Relaxed surfaces of Fe3Ag3Ga2Se8 (P-4)

Miller indices refer to the conventional cell with roughly a = 5.9 Å, c = 11.1 Å. A slab's termination, or an adsorbate's site, needn't be the most stable one. Unless it was free, the lattice is the bulk crystal's, which may come from another functional.

A (111) slab (12 Ag, 12 Fe, 8 Ga and 32 Se atoms), relaxed in r2SCAN with the first 26 atoms held:
64
Lattice="8.2314 0 0 0 24.2026 0 0 0 21.7043" pbc="T T F"
Se 2.077 1.298 9.473
Se 6.192 13.399 9.473
Se 6.155 1.214 9.706
Se 2.039 13.315 9.706
Ag 2.058 8.731 10.105
Fe 6.174 8.742 10.109
Fe 2.058 20.844 10.109
Ag 6.174 20.832 10.105
Se 4.24 10.139 10.634
Se 8.108 10.152 10.598
Se 0.124 22.24 10.634
Se 3.992 22.253 10.598
Ga 0 5.351 11.07
Ag 4.116 5.351 11.07
Ag 0 17.452 11.07
Ga 4.116 17.452 11.07
Se 6.297 6.759 11.43
Se 2.181 18.86 11.43
Se 1.934 6.664 11.694
Se 6.05 18.765 11.694
Ag 2.058 1.971 12.036
Fe 6.174 1.959 12.032
Fe 2.058 14.06 12.032
Ag 6.174 14.072 12.036
Se 8.091 3.332 12.397
Se 3.975 15.434 12.397
Se 2.19 8.558 7.446
Se 6.305 20.66 7.446
Se 6.04 8.344 7.754
Se 1.924 20.445 7.754
Ga 3.974 7.221 7.965
Ga 8.09 19.322 7.965
Se 3.971 4.84 8.096
Ag 0.125 7.222 8.064
Se 8.087 16.941 8.096
Ag 4.241 19.324 8.064
Se 0.072 4.7 8.749
Se 4.187 16.802 8.749
Fe 2.183 3.723 9.216
Fe 6.298 15.824 9.216
Ag 5.891 3.8 9.454
Ag 1.775 15.901 9.454
Ga 4.023 0.465 10.599
Ga 8.139 12.566 10.599
Fe 0.054 0.463 10.703
Fe 4.17 12.564 10.703
Se 4.297 3.202 12.54
Se 0.182 15.303 12.54
Ga 4.209 10.693 13.048
Ga 0.094 22.794 13.048
Fe -0.001 10.732 13.051
Fe 4.115 22.833 13.051
Se 2.091 12.06 13.365
Se 6.207 24.161 13.365
Fe 1.991 8.225 13.496
Fe 6.107 20.327 13.496
Ag 6.243 8.083 13.625
Se 6.211 11.969 13.622
Ag 2.128 20.185 13.625
Se 2.095 24.07 13.622
Se 3.991 8.901 14.588
Se 8.107 21.002 14.588
Se 0.147 9.055 14.658
Se 4.263 21.156 14.658

A (111) slab with CO added as an adsorbate (12 Ag, 1 C, 12 Fe, 8 Ga, 1 O and 32 Se atoms, net moment 1.2 μB), relaxed in r2SCAN with the first 36 atoms held:
66
Lattice="8.2314 0 0 0 24.2026 0 0 0 21.7043" pbc="T T F"
Se 0.147 9.055 5.797
Se 4.263 21.156 5.797
Se 3.991 8.901 5.867
Se 8.107 21.002 5.867
Ag 6.243 8.083 6.829
Se 6.211 11.969 6.832
Ag 2.128 20.185 6.829
Se 2.095 24.07 6.832
Fe 1.991 8.225 6.958
Fe 6.107 20.327 6.958
Se 2.091 12.06 7.09
Se 6.207 24.161 7.09
Fe -0.001 10.732 7.403
Ga 4.209 10.693 7.406
Ga 0.094 22.794 7.406
Fe 4.115 22.833 7.403
Se 4.297 3.202 7.915
Se 0.182 15.303 7.915
Se 8.091 3.332 8.057
Se 3.975 15.434 8.057
Ag 2.058 1.971 8.418
Fe 6.174 1.959 8.422
Fe 2.058 14.06 8.422
Ag 6.174 14.072 8.418
Se 1.934 6.664 8.76
Se 6.05 18.765 8.76
Se 6.297 6.759 9.024
Se 2.181 18.86 9.024
Ga 0 5.351 9.384
Ag 4.116 5.351 9.384
Ag 0 17.452 9.384
Ga 4.116 17.452 9.384
Se 4.24 10.139 9.82
Se 0.124 22.24 9.82
Se 8.108 10.152 9.856
Se 3.992 22.253 9.856
Fe 0.052 0.43 10.022
Ga 3.89 0.478 9.953
Ga 7.89 12.561 10.107
Fe 6.155 8.785 10.379
Fe 2.095 20.851 10.404
Ag 6.186 20.689 10.541
Ag 2.106 8.593 10.557
Se 6.088 1.182 10.819
Se 1.879 13.311 10.758
Ag 5.855 3.77 10.967
Ag 1.761 15.9 11.027
Fe 3.964 12.087 11.245
Se 2.01 1.269 11.279
Fe 2.117 3.694 11.31
Fe 6.225 15.837 11.286
Se 6.071 13.421 11.37
Se 0.014 4.696 11.708
Se 4.134 16.858 11.724
Se 3.943 4.814 12.355
Se 8.049 16.961 12.359
Ag 0.026 7.183 12.472
Ga 3.887 7.184 12.548
Ga 8.036 19.328 12.543
Ag 4.203 19.361 12.461
Se 5.95 8.336 12.713
Se 1.872 20.473 12.744
C 3.902 11.622 13.035
Se 2.094 8.469 13.176
Se 6.274 20.671 13.154
O 3.911 11.42 14.16
